Relaxed structures from a DFT study of octafluorocyclobutane adsorbed on bare Ir(111)

They can include metastable forms and reference structures, such as a clean host or a free molecule. Learned potentials proposed many of the starting structures, and made any amorphous part.

A slab (C4F8Ir64), relaxed in r2SCAN+rVV10 with the first 32 atoms held:
76
Lattice="10.8437 0 0 -5.4218 9.3909 0 0 0 28" pbc="T T F"
Ir 0 1.565 5
Ir 2.711 1.565 5
Ir 5.422 1.565 5
Ir 8.133 1.565 5
Ir -1.355 3.913 5
Ir 1.355 3.913 5
Ir 4.066 3.913 5
Ir 6.777 3.913 5
Ir -2.711 6.261 5
Ir 0 6.261 5
Ir 2.711 6.261 5
Ir 5.422 6.261 5
Ir -4.066 8.608 5
Ir -1.355 8.608 5
Ir 1.355 8.608 5
Ir 4.066 8.608 5
Ir 1.355 0.783 7.213
Ir 4.066 0.783 7.213
Ir 6.777 0.783 7.213
Ir 9.488 0.783 7.213
Ir 0 3.13 7.213
Ir 2.711 3.13 7.213
Ir 5.422 3.13 7.213
Ir 8.133 3.13 7.213
Ir -1.355 5.478 7.213
Ir 1.355 5.478 7.213
Ir 4.066 5.478 7.213
Ir 6.777 5.478 7.213
Ir -2.711 7.826 7.213
Ir 0 7.826 7.213
Ir 2.711 7.826 7.213
Ir 5.422 7.826 7.213
Ir -1.349 2.345 9.392
Ir 1.361 2.345 9.393
Ir 4.072 2.345 9.393
Ir 6.784 2.345 9.392
Ir -2.705 4.692 9.392
Ir 0.006 4.692 9.392
Ir 2.716 4.692 9.393
Ir 5.427 4.692 9.393
Ir -4.061 7.04 9.393
Ir -1.35 7.039 9.392
Ir 1.361 7.04 9.393
Ir 4.072 7.04 9.393
Ir -5.417 9.388 9.393
Ir -2.706 9.388 9.392
Ir 0.005 9.388 9.393
Ir 2.717 9.388 9.393
Ir 0.005 1.562 11.565
Ir 2.715 1.563 11.564
Ir 5.427 1.562 11.561
Ir 8.138 1.562 11.564
Ir -1.351 3.91 11.565
Ir 1.361 3.91 11.565
Ir 4.071 3.911 11.564
Ir 6.782 3.911 11.564
Ir -2.706 6.257 11.564
Ir 0.005 6.257 11.564
Ir 2.716 6.258 11.565
Ir 5.427 6.258 11.565
Ir -4.062 8.605 11.564
Ir -1.35 8.605 11.561
Ir 1.361 8.605 11.564
Ir 4.071 8.606 11.565
F 5.653 1.917 14.672
F -1.582 8.213 14.673
F 3.049 1.364 14.86
F 1.021 8.767 14.866
C 5.307 1.33 15.826
C -1.239 8.803 15.827
C 3.785 0.933 15.889
C 0.282 9.2 15.892
F 5.733 2.062 16.855
F -1.668 8.074 16.856
F 3.206 1.273 17.043
F 0.859 8.862 17.049

A slab (C4F8Ir64), relaxed in r2SCAN+rVV10 with the first 32 atoms held:
76
Lattice="10.8437 0 0 -5.4218 9.3909 0 0 0 28" pbc="T T F"
Ir 0 1.565 5
Ir 2.711 1.565 5
Ir 5.422 1.565 5
Ir 8.133 1.565 5
Ir -1.355 3.913 5
Ir 1.355 3.913 5
Ir 4.066 3.913 5
Ir 6.777 3.913 5
Ir -2.711 6.261 5
Ir 0 6.261 5
Ir 2.711 6.261 5
Ir 5.422 6.261 5
Ir -4.066 8.608 5
Ir -1.355 8.608 5
Ir 1.355 8.608 5
Ir 4.066 8.608 5
Ir 1.355 0.783 7.213
Ir 4.066 0.783 7.213
Ir 6.777 0.783 7.213
Ir 9.488 0.783 7.213
Ir 0 3.13 7.213
Ir 2.711 3.13 7.213
Ir 5.422 3.13 7.213
Ir 8.133 3.13 7.213
Ir -1.355 5.478 7.213
Ir 1.355 5.478 7.213
Ir 4.066 5.478 7.213
Ir 6.777 5.478 7.213
Ir -2.711 7.826 7.213
Ir 0 7.826 7.213
Ir 2.711 7.826 7.213
Ir 5.422 7.826 7.213
Ir -1.35 2.344 9.393
Ir 1.361 2.344 9.392
Ir 4.072 2.344 9.393
Ir 6.783 2.345 9.393
Ir -2.705 4.692 9.393
Ir 0.006 4.691 9.392
Ir 2.717 4.692 9.393
Ir 5.427 4.692 9.393
Ir -4.061 7.04 9.393
Ir -1.35 7.04 9.393
Ir 1.361 7.04 9.393
Ir 4.073 7.04 9.393
Ir -5.416 9.388 9.392
Ir -2.705 9.388 9.393
Ir 0.006 9.388 9.393
Ir 2.717 9.388 9.392
Ir 0.005 1.562 11.565
Ir 2.716 1.562 11.565
Ir 5.427 1.562 11.565
Ir 8.138 1.563 11.564
Ir -1.351 3.91 11.564
Ir 1.361 3.909 11.563
Ir 4.072 3.91 11.565
Ir 6.783 3.91 11.565
Ir -2.705 6.257 11.565
Ir 0.005 6.257 11.562
Ir 2.716 6.258 11.563
Ir 5.427 6.258 11.565
Ir -4.061 8.605 11.565
Ir -1.351 8.606 11.564
Ir 1.361 8.606 11.562
Ir 4.072 8.605 11.564
F 0.193 5.547 14.733
F 1.912 8.803 14.727
F 2.756 6.275 14.78
F -0.645 8.07 14.863
C 0.555 6.181 15.856
C 2.059 6.645 15.861
C 0.091 7.684 15.909
C 1.594 8.149 15.852
F 0.203 5.462 16.922
F 1.991 8.849 16.915
F 2.717 6.3 16.969
F -0.521 8.011 17.049

A slab (C4F8Ir64), relaxed in r2SCAN+rVV10 with the first 32 atoms held:
76
Lattice="10.8437 0 0 -5.4218 9.3909 0 0 0 28" pbc="T T F"
Ir 0 1.565 5
Ir 2.711 1.565 5
Ir 5.422 1.565 5
Ir 8.133 1.565 5
Ir -1.355 3.913 5
Ir 1.355 3.913 5
Ir 4.066 3.913 5
Ir 6.777 3.913 5
Ir -2.711 6.261 5
Ir 0 6.261 5
Ir 2.711 6.261 5
Ir 5.422 6.261 5
Ir -4.066 8.608 5
Ir -1.355 8.608 5
Ir 1.355 8.608 5
Ir 4.066 8.608 5
Ir 1.355 0.783 7.213
Ir 4.066 0.783 7.213
Ir 6.777 0.783 7.213
Ir 9.488 0.783 7.213
Ir 0 3.13 7.213
Ir 2.711 3.13 7.213
Ir 5.422 3.13 7.213
Ir 8.133 3.13 7.213
Ir -1.355 5.478 7.213
Ir 1.355 5.478 7.213
Ir 4.066 5.478 7.213
Ir 6.777 5.478 7.213
Ir -2.711 7.826 7.213
Ir 0 7.826 7.213
Ir 2.711 7.826 7.213
Ir 5.422 7.826 7.213
Ir -1.35 2.344 9.393
Ir 1.361 2.343 9.392
Ir 4.072 2.344 9.393
Ir 6.783 2.345 9.393
Ir -2.705 4.692 9.393
Ir 0.005 4.692 9.392
Ir 2.716 4.692 9.394
Ir 5.427 4.692 9.393
Ir -4.06 7.04 9.392
Ir -1.35 7.04 9.393
Ir 1.361 7.04 9.393
Ir 4.073 7.041 9.391
Ir -5.416 9.387 9.392
Ir -2.705 9.387 9.392
Ir 0.005 9.388 9.393
Ir 2.717 9.388 9.393
Ir 0.005 1.562 11.564
Ir 2.716 1.562 11.565
Ir 5.427 1.562 11.565
Ir 8.138 1.562 11.565
Ir -1.351 3.909 11.564
Ir 1.361 3.908 11.562
Ir 4.072 3.91 11.565
Ir 6.783 3.91 11.565
Ir -2.706 6.258 11.565
Ir 0.005 6.258 11.564
Ir 2.717 6.259 11.563
Ir 5.428 6.258 11.564
Ir -4.061 8.605 11.565
Ir -1.35 8.606 11.565
Ir 1.361 8.607 11.564
Ir 4.072 8.606 11.564
F 3.03 6.374 14.709
F 0.595 3.958 14.824
F 0.376 6.141 14.795
F 3.246 4.199 14.899
C 1.028 5.109 15.344
C 2.593 5.278 15.339
C 1.03 5.147 16.918
C 2.583 5.402 16.908
F 2.924 6.617 17.344
F 0.313 6.141 17.444
F 0.686 3.983 17.475
F 3.299 4.468 17.537

A slab (C4F8Ir64), relaxed in rev-vdW-DF2 with the first 32 atoms held:
76
Lattice="10.9141 0 0 -5.4571 9.4519 0 0 0 28.182" pbc="T T F"
Ir 0 1.575 5.033
Ir 2.729 1.575 5.033
Ir 5.457 1.575 5.033
Ir 8.186 1.575 5.033
Ir -1.364 3.938 5.033
Ir 1.364 3.938 5.033
Ir 4.092 3.938 5.033
Ir 6.821 3.938 5.033
Ir -2.729 6.302 5.033
Ir 0 6.302 5.033
Ir 2.729 6.302 5.033
Ir 5.457 6.302 5.033
Ir -4.092 8.664 5.033
Ir -1.364 8.664 5.033
Ir 1.364 8.664 5.033
Ir 4.092 8.664 5.033
Ir 1.364 0.788 7.26
Ir 4.092 0.788 7.26
Ir 6.821 0.788 7.26
Ir 9.55 0.788 7.26
Ir 0 3.15 7.26
Ir 2.729 3.15 7.26
Ir 5.457 3.15 7.26
Ir 8.186 3.15 7.26
Ir -1.364 5.514 7.26
Ir 1.364 5.514 7.26
Ir 4.092 5.514 7.26
Ir 6.821 5.514 7.26
Ir -2.729 7.877 7.26
Ir 0 7.877 7.26
Ir 2.729 7.877 7.26
Ir 5.457 7.877 7.26
Ir -1.359 2.361 9.454
Ir 1.369 2.361 9.454
Ir 4.097 2.361 9.453
Ir 6.827 2.361 9.453
Ir -2.724 4.723 9.453
Ir 0.005 4.723 9.454
Ir 2.733 4.724 9.454
Ir 5.462 4.724 9.454
Ir -4.088 7.086 9.454
Ir -1.36 7.086 9.453
Ir 1.369 7.086 9.454
Ir 4.097 7.086 9.454
Ir -5.453 9.449 9.454
Ir -2.724 9.449 9.453
Ir 0.005 9.449 9.453
Ir 2.733 9.449 9.454
Ir 0.004 1.573 11.641
Ir 2.732 1.574 11.639
Ir 5.461 1.573 11.637
Ir 8.189 1.573 11.64
Ir -1.361 3.936 11.64
Ir 1.368 3.936 11.64
Ir 4.096 3.937 11.64
Ir 6.825 3.936 11.64
Ir -2.725 6.299 11.64
Ir 0.004 6.299 11.64
Ir 2.732 6.299 11.64
Ir 5.461 6.299 11.64
Ir -4.089 8.662 11.64
Ir -1.361 8.662 11.637
Ir 1.368 8.662 11.639
Ir 4.096 8.662 11.64
F 5.246 2.173 14.945
F -1.397 8.239 14.95
F 2.778 1.137 15.147
F 1.067 9.278 15.168
C 5.017 1.539 16.114
C -1.18 8.881 16.117
C 5.702 0.115 16.192
C 3.592 0.854 16.181
F 5.298 2.356 17.142
F -1.469 8.07 17.148
F 2.954 1.079 17.345
F 0.872 9.349 17.364

A slab (C4F8Ir64), relaxed in vdW-DF2 with the first 32 atoms held:
76
Lattice="11.2731 0 0 -5.6365 9.7628 0 0 0 29.1088" pbc="T T F"
Ir 0 1.627 5.198
Ir 2.818 1.627 5.198
Ir 5.637 1.627 5.198
Ir 8.455 1.627 5.198
Ir -1.409 4.068 5.198
Ir 1.409 4.068 5.198
Ir 4.227 4.068 5.198
Ir 7.045 4.068 5.198
Ir -2.818 6.509 5.198
Ir 0 6.509 5.198
Ir 2.818 6.509 5.198
Ir 5.637 6.509 5.198
Ir -4.227 8.949 5.198
Ir -1.409 8.949 5.198
Ir 1.409 8.949 5.198
Ir 4.227 8.949 5.198
Ir 1.409 0.814 7.499
Ir 4.227 0.814 7.499
Ir 7.045 0.814 7.499
Ir 9.864 0.814 7.499
Ir 0 3.254 7.499
Ir 2.818 3.254 7.499
Ir 5.637 3.254 7.499
Ir 8.455 3.254 7.499
Ir -1.409 5.695 7.499
Ir 1.409 5.695 7.499
Ir 4.227 5.695 7.499
Ir 7.045 5.695 7.499
Ir -2.818 8.136 7.499
Ir 0 8.136 7.499
Ir 2.818 8.136 7.499
Ir 5.637 8.136 7.499
Ir 0.001 -0.001 9.76
Ir 2.819 -0.001 9.759
Ir 5.638 -0.001 9.759
Ir 8.456 -0.001 9.76
Ir -1.407 2.44 9.76
Ir 1.41 2.44 9.76
Ir 4.229 2.441 9.759
Ir 7.048 2.441 9.759
Ir -2.816 4.881 9.759
Ir 0.001 4.88 9.76
Ir 2.819 4.881 9.76
Ir 5.638 4.881 9.76
Ir -4.226 7.321 9.76
Ir -1.408 7.32 9.759
Ir 1.411 7.321 9.76
Ir 4.229 7.321 9.761
Ir 0.002 1.626 12.023
Ir 2.82 1.627 12.021
Ir 5.639 1.626 12.017
Ir 8.457 1.626 12.022
Ir -1.407 4.067 12.023
Ir 1.412 4.067 12.023
Ir 4.229 4.067 12.022
Ir 7.048 4.067 12.022
Ir -2.816 6.508 12.022
Ir 0.002 6.508 12.022
Ir 2.82 6.507 12.023
Ir 5.639 6.507 12.023
Ir -4.226 8.948 12.022
Ir -1.407 8.948 12.018
Ir 1.412 8.948 12.021
Ir 4.229 8.948 12.023
F 5.808 2.182 15.368
F -1.668 8.736 15.391
F 3.176 1.561 15.509
F 0.964 9.361 15.525
C 5.447 1.562 16.532
C -1.308 9.373 16.545
C 5.863 0.027 16.589
C 3.912 1.146 16.579
F 5.866 2.302 17.593
F -1.729 8.649 17.617
F 3.288 1.511 17.735
F 0.849 9.441 17.75
